Relaxed structures from a DFT study of randomly placed C atoms on N sites in TiN (Fm-3m); 12.0 per 100 lattice sites, or 24% of the N sites

They can include metastable forms, forms that only their symmetry keeps from distorting, and reference structures, such as a clean host or a free molecule. Many lattices were held, and may come from another functional. Learned potentials proposed many of the starting structures, and made any amorphous part.

A periodic cell (25 C, 79 N and 104 Ti atoms), relaxed in PBEsol with the lattice free:
208
Lattice="6.3432 -8.4589 6.337 -10.5785 -6.3461 0.0042 4.237 -6.3482 -10.5752" pbc="T T T"
N -4.242 -14.814 -8.457
Ti -4.216 -12.694 -8.468
C -2.113 -12.689 -8.457
Ti 0.007 -12.695 -8.466
N -4.224 -10.579 -8.455
Ti -2.093 -10.583 -8.461
C 0.012 -10.573 -8.456
N -2.108 -8.452 -8.466
Ti 0.012 -8.474 -8.471
N 2.13 -8.477 -8.456
Ti 4.229 -8.48 -8.455
Ti 2.111 -6.351 -8.464
N 4.231 -6.368 -8.456
Ti 2.113 -10.584 -8.447
Ti -2.115 -16.908 -6.351
N 0.001 -16.935 -6.356
Ti -2.109 -12.698 -6.352
Ti 6.346 -12.683 -6.361
Ti 0.003 -10.571 -6.359
Ti 4.238 -10.581 -6.351
N 6.351 -10.577 -6.358
N 4.231 -8.469 -6.35
Ti 2.122 -4.227 -6.355
Ti -4.214 -14.811 -6.348
C -2.117 -14.805 -6.35
Ti -0.002 -14.81 -6.349
N 2.136 -14.809 -6.342
N -4.229 -12.689 -6.333
N 0.017 -12.684 -6.335
Ti 2.129 -12.701 -6.346
N 4.237 -12.694 -6.349
N -6.334 -10.588 -6.349
Ti -4.222 -10.572 -6.345
N -2.111 -10.573 -6.342
N 2.122 -10.589 -6.344
N -4.218 -8.466 -6.348
Ti -2.104 -8.463 -6.331
N 0.006 -8.459 -6.349
Ti 2.112 -8.47 -6.329
Ti 0 -6.356 -6.339
N 2.112 -6.356 -6.336
Ti 4.232 -6.353 -6.33
N -2.12 -16.923 -4.259
Ti 4.231 -12.702 -4.252
Ti 2.111 -19.052 -4.235
N 0.002 -19.044 -4.244
Ti -0.002 -16.911 -4.229
N 2.115 -16.921 -4.238
Ti 4.248 -16.913 -4.245
C 6.347 -16.918 -4.236
N -4.233 -14.803 -4.233
Ti -2.1 -14.801 -4.231
C 0.008 -14.808 -4.231
Ti 2.099 -14.809 -4.234
N 4.23 -14.804 -4.233
Ti 6.357 -14.811 -4.239
C 8.463 -14.809 -4.239
Ti -4.248 -12.694 -4.22
N -2.114 -12.684 -4.224
Ti 0.011 -12.703 -4.212
N 2.126 -12.697 -4.234
N 6.341 -12.682 -4.248
Ti 8.466 -12.703 -4.239
Ti -6.343 -10.583 -4.22
N -4.222 -10.58 -4.234
Ti -2.108 -10.566 -4.227
N 0.001 -10.579 -4.23
Ti 2.115 -10.568 -4.241
N 4.233 -10.589 -4.245
Ti 6.345 -10.565 -4.236
Ti -4.218 -8.467 -4.239
C -2.12 -8.464 -4.231
Ti 0.003 -8.459 -4.217
C 2.12 -8.468 -4.23
Ti 4.222 -8.459 -4.228
N -6.341 -8.447 -4.219
N -4.243 -6.352 -4.237
Ti 2.129 -6.36 -4.226
Ti -2.126 -6.346 -4.236
N -0.002 -6.345 -4.235
C 4.235 -6.348 -4.231
Ti -0.001 -4.223 -4.223
N 2.124 -4.223 -4.227
Ti -0.013 -19.039 -2.128
Ti -2.112 -16.923 -2.127
C 0.018 -16.937 -2.123
Ti 2.109 -16.926 -2.121
Ti -4.215 -14.816 -2.118
C -2.12 -14.794 -2.11
Ti 0.004 -14.812 -2.103
N 2.14 -14.81 -2.118
Ti 4.245 -14.801 -2.126
N 6.341 -14.807 -2.113
N -4.235 -12.683 -2.108
Ti -2.104 -12.693 -2.108
C 0.001 -12.685 -2.11
Ti 2.096 -12.694 -2.117
N 4.23 -12.7 -2.139
Ti 6.363 -12.677 -2.132
C 8.463 -12.706 -2.127
C -6.344 -10.572 -2.114
Ti -4.241 -10.567 -2.118
N -2.119 -10.572 -2.107
Ti -0.004 -10.574 -2.109
N 2.11 -10.585 -2.128
Ti 4.235 -10.59 -2.116
C 6.336 -10.576 -2.138
N -8.46 -8.455 -2.104
Ti -6.355 -8.473 -2.118
N -4.241 -8.455 -2.125
Ti -2.108 -8.457 -2.124
C -0.002 -8.459 -2.107
Ti 2.101 -8.464 -2.121
N 4.232 -8.47 -2.114
N -6.348 -6.334 -2.128
Ti -4.236 -6.344 -2.104
N -2.12 -6.34 -2.108
Ti 0.001 -6.34 -2.117
N 2.112 -6.344 -2.104
Ti 4.224 -6.334 -2.122
Ti -2.112 -4.228 -2.125
C -0.003 -4.226 -2.108
Ti 2.116 -4.228 -2.109
Ti 0.005 -2.115 -2.112
C -2.106 -16.923 0.005
Ti -0.001 -16.927 -0.008
N -4.237 -14.792 0.002
Ti -2.116 -14.814 -0.009
N 0.009 -14.802 0.017
Ti 2.126 -14.821 -0.01
N 4.235 -14.809 -0.017
Ti -4.236 -12.688 -0.001
N -2.124 -12.679 0.01
Ti -0.005 -12.685 -0.009
N 2.109 -12.701 -0.009
Ti 4.228 -12.685 0
N 6.347 -12.709 -0.018
Ti -6.347 -10.576 -0.014
N -4.231 -10.584 -0.005
Ti -2.124 -10.562 0.004
N -0.016 -10.573 0.005
Ti 2.113 -10.57 -0.002
C 4.221 -10.575 -0.014
Ti 6.348 -10.574 -0.009
N -6.35 -8.466 -0.014
Ti -4.234 -8.465 0.003
N -2.113 -8.461 0.009
Ti 0.005 -8.459 -0.014
N 2.117 -8.457 0.005
Ti 4.226 -8.474 -0.015
Ti -8.456 -8.447 0.013
C -4.219 -6.352 -0.011
Ti -2.124 -6.361 0.006
Ti 2.127 -6.352 0.007
C -8.468 -6.346 0.005
Ti -6.341 -6.344 -0.002
N 0.01 -6.346 0.008
N 4.234 -6.346 0.004
N -6.356 -4.22 -0.005
Ti -4.226 -4.229 0.003
N -2.104 -4.245 0.008
Ti 0.002 -4.234 -0.008
N 2.116 -4.236 0.004
Ti -2.126 -2.109 0.003
N 0.008 -2.126 0.015
Ti -0.008 -0.015 -0.001
Ti -2.122 -16.911 2.099
Ti -4.231 -14.818 2.116
N -2.116 -14.794 2.116
Ti -0.001 -14.795 2.111
N -4.241 -12.689 2.111
Ti -2.132 -12.686 2.116
N -0.018 -12.69 2.123
Ti 2.116 -12.678 2.103
C 4.222 -12.692 2.108
N -6.352 -10.588 2.113
Ti -4.24 -10.566 2.105
N -2.127 -10.576 2.113
Ti 0.001 -10.577 2.118
C 2.1 -10.571 2.107
Ti 4.227 -10.564 2.109
C 6.354 -10.567 2.118
Ti -6.346 -8.459 2.109
C -4.225 -8.471 2.108
Ti -2.126 -8.464 2.125
N 0.005 -8.457 2.122
Ti 2.115 -8.47 2.114
N 4.233 -8.442 2.106
N -2.092 -6.35 2.118
Ti 0.019 -6.341 2.125
N 2.124 -6.339 2.108
Ti 4.227 -6.347 2.108
N 0.008 -4.234 2.119
Ti 2.119 -4.228 2.108
N -4.24 -14.795 4.223
Ti -2.116 -14.799 4.246
Ti -4.231 -12.688 4.222
N -2.124 -12.682 4.226
Ti -0.02 -12.677 4.228
N 2.094 -12.693 4.212
Ti -2.121 -10.571 4.225
N -0.014 -10.569 4.225
Ti 2.108 -10.575 4.226
N 4.228 -10.572 4.237
Ti 0.01 -8.458 4.236
Ti 4.223 -8.462 4.238
N 2.114 -8.45 4.221
N 4.23 -6.347 4.209

A periodic cell (25 C, 79 N and 104 Ti atoms), relaxed in PBEsol with the lattice free:
208
Lattice="-10.5737 0.0002 -6.3444 -4.2325 8.4579 8.4639 4.2322 8.4579 -8.4639" pbc="T T T"
N -6.354 8.457 -12.684
Ti -4.218 8.455 -12.693
N -8.454 4.232 -10.58
Ti -8.446 6.335 -10.567
N -6.342 6.348 -10.578
Ti -4.232 6.356 -10.576
N -8.451 8.45 -10.581
Ti -6.323 8.45 -10.57
C -4.228 8.45 -10.564
Ti -2.115 8.449 -10.587
N 0.02 8.457 -10.574
N -6.356 10.561 -10.573
Ti -4.222 10.564 -10.582
Ti -8.444 4.23 -8.469
C -6.342 4.234 -8.466
N -8.447 6.346 -8.463
Ti -6.329 6.337 -8.46
N -4.222 6.352 -8.462
N -2.112 8.441 -8.466
Ti -8.475 8.459 -8.478
N -6.337 8.467 -8.459
Ti -4.215 8.466 -8.467
N 2.105 8.461 -8.463
N -8.45 10.573 -8.465
Ti -6.339 10.581 -8.453
Ti -2.115 10.579 -8.468
Ti -8.467 12.684 -8.47
N -6.348 12.682 -8.455
Ti -2.118 6.33 -8.45
Ti -0.012 8.452 -8.448
N -4.238 10.573 -8.449
N -6.336 2.118 -6.358
Ti -6.354 4.24 -6.37
N -10.563 6.332 -6.354
C -2.12 6.328 -6.356
Ti -8.456 6.354 -6.357
N -8.454 8.456 -6.354
Ti -6.354 8.461 -6.355
C 0.007 8.457 -6.356
Ti -8.469 10.56 -6.356
N 2.126 10.557 -6.351
Ti -8.462 2.107 -6.342
Ti -10.557 4.233 -6.338
N -8.458 4.242 -6.347
N -4.234 4.229 -6.341
Ti -2.102 4.222 -6.343
Ti -4.218 6.344 -6.346
Ti -0.004 6.333 -6.338
N 2.128 6.345 -6.34
N -6.348 6.351 -6.349
Ti -10.568 8.446 -6.338
N -4.252 8.459 -6.339
Ti -2.116 8.458 -6.339
Ti 2.092 8.454 -6.338
N -10.574 10.573 -6.339
N -6.354 10.57 -6.346
Ti -4.218 10.572 -6.331
C -2.124 10.583 -6.344
Ti -0.013 10.582 -6.347
Ti -10.566 12.706 -6.339
N -8.463 12.672 -6.342
Ti -6.362 12.677 -6.334
N -4.248 12.687 -6.349
Ti -2.112 12.696 -6.347
Ti -8.467 14.806 -6.338
N -6.341 14.79 -6.35
Ti -10.566 16.909 -6.338
Ti -10.55 2.107 -4.231
C -8.458 2.121 -4.234
Ti -6.342 2.113 -4.232
N -4.209 2.129 -4.23
N -10.556 4.211 -4.237
Ti -8.442 4.212 -4.228
N -6.333 4.243 -4.243
Ti -4.232 4.233 -4.241
N -2.117 4.212 -4.227
Ti 0.004 4.223 -4.245
Ti -10.57 6.342 -4.225
N -8.444 6.342 -4.248
N -4.234 6.341 -4.232
Ti -2.116 6.343 -4.235
N 0.017 6.333 -4.226
Ti -6.341 6.355 -4.216
C -10.58 8.463 -4.231
Ti -8.472 8.468 -4.219
N -6.339 8.461 -4.238
Ti -4.207 8.453 -4.226
C -2.121 8.457 -4.225
Ti -0.009 8.456 -4.235
Ti -10.573 10.563 -4.231
N -8.463 10.576 -4.241
Ti -6.354 10.564 -4.235
N -4.243 10.569 -4.225
Ti -2.114 10.572 -4.222
N 0.006 10.581 -4.228
Ti 2.111 10.585 -4.23
N -10.567 12.693 -4.23
Ti -8.451 12.673 -4.233
N -6.352 12.673 -4.23
Ti -4.243 12.699 -4.232
N -2.127 12.706 -4.214
Ti 0.006 12.699 -4.241
C 2.113 12.683 -4.227
Ti -10.573 14.805 -4.245
N -8.467 14.776 -4.22
Ti -6.339 14.8 -4.229
C -4.232 14.8 -4.231
C -6.33 2.11 -2.119
Ti -4.235 2.11 -2.116
N -2.109 2.107 -2.114
Ti -0.005 2.105 -2.115
Ti -10.582 4.233 -2.12
N -8.457 4.228 -2.115
Ti -6.338 4.23 -2.111
N -4.217 4.224 -2.128
Ti -2.112 4.231 -2.12
N 0 4.213 -2.106
C -10.58 6.34 -2.106
Ti -4.221 6.349 -2.113
C -2.109 6.326 -2.109
Ti -0.004 6.344 -2.126
Ti -8.466 6.351 -2.122
C -6.342 6.352 -2.118
Ti -10.578 8.454 -2.118
C -8.462 8.461 -2.116
Ti -6.362 8.462 -2.113
N -4.239 8.465 -2.106
Ti -2.108 8.458 -2.112
C 0.01 8.457 -2.11
N -10.59 10.586 -2.121
Ti -8.469 10.563 -2.109
N -6.347 10.585 -2.119
Ti -4.212 10.573 -2.115
C -2.118 10.59 -2.101
Ti -0.008 10.571 -2.11
Ti -10.572 12.701 -2.101
N -8.455 12.69 -2.124
Ti -6.346 12.682 -2.13
N -4.233 12.686 -2.114
Ti -2.115 12.687 -2.108
N -0.005 12.701 -2.11
N -6.344 14.781 -2.111
Ti -4.227 14.8 -2.132
N -2.118 14.809 -2.109
Ti -0.008 14.814 -2.093
N -4.219 2.11 -0.006
Ti -2.108 2.108 -0.008
N -0.005 2.124 -0.001
Ti -8.447 4.222 0
C -6.349 4.236 0.002
Ti -4.238 4.234 0.008
N -2.097 4.217 -0.013
N -12.692 6.345 0.01
Ti -10.573 6.328 -0.016
N -8.469 6.333 0.008
Ti -6.353 6.341 -0.014
Ti -2.108 6.34 0.008
N -4.229 6.354 0.001
N -10.586 8.448 0.008
Ti -12.696 8.462 0.012
Ti -8.462 8.467 -0.009
N -6.34 8.467 0.01
Ti -4.236 8.462 0.014
N -2.124 8.463 0.014
N -12.698 10.573 -0.008
Ti -10.567 10.584 -0.007
C -8.461 10.572 0.001
Ti -6.36 10.578 -0.006
N -4.225 10.569 0.001
Ti -2.107 10.576 -0.004
Ti -8.466 12.678 0.004
N -6.338 12.684 -0.012
Ti -4.227 12.684 0.017
N -2.111 12.69 0.006
N -4.237 14.8 -0.001
Ti -2.104 14.808 -0.003
C -0.003 14.802 0.005
C -4.233 4.238 2.116
Ti -2.121 4.227 2.116
Ti -8.464 6.345 2.14
Ti -4.227 6.343 2.11
C -2.119 6.346 2.116
N -6.358 6.365 2.128
C -12.689 8.456 2.108
Ti -10.586 8.451 2.129
N -8.455 8.458 2.117
Ti -6.343 8.462 2.123
N -4.241 8.463 2.116
Ti -2.112 8.454 2.122
Ti -8.456 10.571 2.101
N -6.348 10.562 2.117
Ti -4.232 10.582 2.118
N -2.114 10.582 2.124
C -4.227 12.679 2.115
Ti -2.128 12.693 2.12
Ti -2.117 6.341 4.231
Ti -6.366 6.358 4.25
N -4.242 6.357 4.234
C -10.567 8.452 4.228
Ti -8.466 8.454 4.23
N -6.341 8.463 4.234
Ti -4.237 8.461 4.224
N -2.133 8.478 4.236
Ti -6.332 10.562 4.241
N -4.227 10.569 4.237
Ti -2.126 10.587 4.234
Ti -6.337 8.46 6.343
N -4.234 8.463 6.343

A periodic cell (25 C, 79 N and 104 Ti atoms), relaxed in PBEsol with the lattice free:
208
Lattice="-0.0006 -8.4641 8.4636 -4.2319 8.4655 8.4652 -12.685 -2.1142 -2.1132" pbc="T T T"
N -12.679 -2.12 0.006
Ti -10.564 -2.126 0.013
N -8.462 -2.115 0.007
Ti -12.686 -0.015 -0.014
N -10.572 -0.013 0.007
Ti -4.234 0.005 0.006
N -2.111 -0.012 0.013
N -12.69 -4.227 2.114
Ti -10.58 -4.244 2.113
N -8.468 -4.22 2.116
Ti -6.337 -4.229 2.121
Ti -12.681 -2.106 2.118
N -10.575 -2.107 2.115
Ti -8.449 -2.102 2.117
C -6.348 -2.114 2.114
Ti -4.236 -2.093 2.103
N -2.109 -2.121 2.114
Ti -0.003 -2.107 2.106
N -12.686 -0.005 2.12
Ti -10.589 0.009 2.128
N -8.475 0.001 2.117
Ti -6.341 0 2.13
C -4.224 0.005 2.12
Ti -2.127 -0.019 2.136
C -14.798 2.113 2.122
Ti -12.696 2.099 2.12
N -10.569 2.111 2.126
Ti -4.23 2.094 2.098
N -2.119 2.099 2.121
N -12.687 -6.338 4.23
Ti -10.572 -6.334 4.22
N -8.464 -6.332 4.232
Ti -6.348 -6.347 4.23
Ti -12.691 -4.215 4.233
N -10.578 -4.226 4.227
Ti -8.443 -4.224 4.23
C -6.345 -4.234 4.239
Ti -4.247 -4.23 4.235
N -2.117 -4.226 4.227
N -12.685 -2.117 4.225
Ti -10.582 -2.12 4.223
N -8.47 -2.114 4.237
Ti -6.341 -2.118 4.231
N -4.215 -2.119 4.235
Ti -2.108 -2.13 4.219
N -14.791 -0.006 4.23
Ti -12.683 -0.018 4.235
N -10.577 -0.002 4.23
Ti -8.448 0.002 4.226
C -6.345 0.002 4.238
Ti -4.237 0.002 4.229
N -2.107 -0.008 4.238
Ti -14.794 2.126 4.233
N -12.681 2.107 4.234
Ti -10.579 2.113 4.232
N -8.472 2.116 4.228
Ti -6.344 2.122 4.239
N -4.219 2.118 4.225
Ti -2.109 2.136 4.233
N -14.807 4.242 4.245
N -10.582 4.216 4.234
Ti -8.457 4.228 4.232
Ti -4.228 4.232 4.236
Ti -12.694 -6.359 6.348
N -10.564 -6.345 6.348
N -6.343 -6.345 6.35
N -2.12 -6.339 6.347
N -12.669 -4.224 6.335
N -8.455 -4.225 6.343
Ti -6.344 -4.233 6.329
N -4.23 -4.226 6.345
Ti -2.116 -4.219 6.343
N -14.791 -2.108 6.342
N -10.564 -2.113 6.339
N -2.114 -2.111 6.333
Ti -14.8 0.023 6.349
N -12.673 0.004 6.34
Ti -10.568 0.003 6.329
N -8.462 -0.009 6.341
Ti -6.345 0.007 6.332
Ti -2.098 -0.011 6.332
N -10.577 2.112 6.34
N -8.465 4.232 6.346
Ti -6.353 4.231 6.334
N -10.576 6.345 6.345
Ti -12.682 -10.557 6.351
C -12.686 -8.462 6.355
N -8.465 -8.462 6.364
Ti -10.596 -8.448 6.351
Ti -8.453 -6.351 6.37
Ti -4.231 -6.369 6.368
Ti -0.007 -6.355 6.374
Ti -10.563 -4.236 6.359
Ti -12.684 -2.102 6.351
Ti -8.455 -2.109 6.358
N -6.343 -2.122 6.365
Ti -4.229 -2.1 6.376
N -4.215 0.001 6.355
C -14.8 2.123 6.352
Ti -12.707 2.113 6.351
Ti -8.443 2.1 6.366
C -6.34 2.119 6.352
Ti -4.238 2.11 6.37
Ti -14.811 4.22 6.358
N -12.689 4.235 6.353
Ti -10.565 4.227 6.354
N -4.23 4.244 6.351
N -14.802 6.36 6.359
N -6.342 6.355 6.363
Ti -4.237 6.363 6.372
N -10.573 -0.002 8.44
Ti -8.456 -8.451 8.469
N -6.351 -8.452 8.458
N -12.687 -6.364 8.471
C -8.457 -6.351 8.465
N -4.235 -6.352 8.466
Ti -10.562 -6.339 8.473
Ti -6.366 -6.33 8.46
Ti -2.102 -6.336 8.467
Ti -12.684 -4.228 8.461
C -10.567 -4.234 8.463
Ti -8.462 -4.242 8.467
N -6.341 -4.228 8.466
Ti -4.219 -4.231 8.468
C -2.115 -4.235 8.455
Ti -14.784 -2.129 8.474
C -12.685 -2.115 8.456
Ti -10.583 -2.135 8.464
N -8.452 -2.115 8.46
Ti -6.325 -2.125 8.471
C -4.23 -2.116 8.466
Ti -2.114 -2.129 8.469
N -14.806 0.006 8.467
Ti -12.684 -0.011 8.469
Ti -8.459 0.011 8.468
N -6.338 -0.008 8.468
Ti -4.224 0.007 8.473
Ti -14.807 2.136 8.475
N -12.692 2.127 8.461
Ti -10.572 2.132 8.462
C -8.463 2.118 8.466
Ti -6.343 2.129 8.465
C -4.223 2.121 8.469
N -14.805 4.245 8.468
Ti -12.673 4.241 8.466
C -10.579 4.234 8.457
Ti -8.475 4.224 8.465
N -6.345 4.247 8.481
Ti -4.214 4.226 8.465
Ti -10.583 6.336 8.474
Ti -6.335 6.338 8.474
N -8.453 6.354 8.461
N -4.235 6.356 8.47
Ti -8.451 -6.36 10.557
N -6.342 -6.333 10.57
Ti -14.806 -4.25 10.577
N -12.683 -4.25 10.59
Ti -10.569 -4.244 10.569
N -8.459 -4.236 10.588
Ti -6.347 -4.223 10.609
N -4.239 -4.233 10.585
Ti -2.122 -4.225 10.583
N -14.806 -2.112 10.589
Ti -12.691 -2.108 10.581
N -10.566 -2.129 10.578
Ti -8.458 -2.095 10.569
N -6.35 -2.116 10.583
Ti -4.229 -2.098 10.568
C -2.118 -2.113 10.585
Ti -14.807 0.025 10.585
C -12.697 0.005 10.575
Ti -10.574 0 10.585
C -8.458 -0.003 10.571
Ti -6.354 -0.002 10.604
N -4.227 0.011 10.589
Ti -16.903 2.113 10.585
C -14.806 2.123 10.587
Ti -12.702 2.107 10.571
N -10.574 2.112 10.579
Ti -8.451 2.097 10.565
N -6.34 2.129 10.593
Ti -4.232 2.113 10.558
N -8.448 4.235 10.587
Ti -6.35 4.249 10.601
N -4.243 4.238 10.585
Ti -12.689 -4.216 12.702
C -6.351 -4.227 12.699
Ti -14.783 -2.118 12.699
C -12.692 -2.12 12.707
Ti -10.589 -2.122 12.692
N -8.459 -2.132 12.697
Ti -6.338 -2.113 12.702
N -4.229 -2.108 12.716
N -14.819 0.006 12.705
Ti -12.692 -0.003 12.695
C -10.584 -0.002 12.697
Ti -8.463 0.002 12.692
C -6.336 0.012 12.702
Ti -4.24 0.012 12.703
N -8.461 2.134 12.706
Ti -6.348 2.122 12.701
N -4.244 2.12 12.701
Ti -12.697 -2.107 14.81
Ti -8.458 -2.089 14.824
Ti -10.561 0.001 14.793
C -8.463 0.002 14.819
Ti -6.362 0.003 14.801
N -4.23 0.002 14.818
